Relaxed crystal structures

PrRu4B4 (P42/n), relaxed in r2SCAN:
{"group": "P4_2/n", "origin": 2, "cell": {"a": 7.531, "c": 3.992}, "sites": [["Pr", "2b", 0.25, 0.25, 0.75], ["Ru", "8g", 0.6057, 0.1427, 0.1409], ["B", "8g", 0.5381, 0.4162, 0.1412]]}

PrRu4B4 (P42/n), relaxed in LDA:
{"group": "P4_2/n", "origin": 2, "cell": {"a": 7.434, "c": 3.957}, "sites": [["Pr", "2b", 0.25, 0.25, 0.75], ["Ru", "8g", 0.6064, 0.1422, 0.1405], ["B", "8g", 0.5388, 0.4167, 0.1407]]}

PrOs4Si2 (Cmmm), relaxed in r2SCAN:
{"group": "Cmmm", "cell": {"a": 4.005, "b": 14.234, "c": 3.985}, "sites": [["Pr", "2a", 0, 0, 0], ["Os", "4j", 0, 0.1882, 0.5], ["Os", "4i", 0, 0.3087, 0], ["Si", "4j", 0, 0.4127, 0.5]]}

PrReOsSi2 (I-4m2), relaxed in r2SCAN:
{"group": "I-4m2", "cell": {"a": 4.206, "c": 10.078}, "sites": [["Pr", "2a", 0, 0, 0], ["Re", "2c", 0, 0.5, 0.25], ["Os", "2d", 0, 0.5, 0.75], ["Si", "4e", 0, 0, 0.3675]]}

PrRe4B4 (P42/n), relaxed in r2SCAN:
{"group": "P4_2/n", "origin": 2, "cell": {"a": 7.473, "c": 4.22}, "sites": [["Pr", "2b", 0.25, 0.25, 0.75], ["Re", "8g", 0.6173, 0.1255, 0.1153], ["B", "8g", 0.5593, 0.4212, 0.1202]]}

PrIr2Si2 (I4/mmm), relaxed in r2SCAN:
{"group": "I4/mmm", "cell": {"a": 4.109, "c": 10.219}, "sites": [["Pr", "2a", 0, 0, 0], ["Ir", "4d", 0, 0.5, 0.25], ["Si", "4e", 0, 0, 0.3731]]}

PrIr2Si2 (P4/nmm), relaxed in r2SCAN:
{"group": "P4/nmm", "origin": 2, "cell": {"a": 4.181, "c": 9.898}, "sites": [["Pr", "2c", 0.25, 0.25, 0.7444], ["Ir", "2a", 0.75, 0.25, 0], ["Ir", "2c", 0.25, 0.25, 0.3738], ["Si", "2b", 0.75, 0.25, 0.5], ["Si", "2c", 0.25, 0.25, 0.1284]]}

PrIr2Si2 (Pnma), relaxed in r2SCAN:
{"group": "Pnma", "cell": {"a": 9.046, "b": 4.088, "c": 10.102}, "sites": [["Pr", "4c", 0.2479, 0.25, 0.3399], ["Ir", "4c", 0.029, 0.25, 0.6091], ["Ir", "4c", 0.093, 0.25, 0.0484], ["Si", "4c", 0.4679, 0.25, 0.6634], ["Si", "4c", 0.3493, 0.25, 0.062]]}
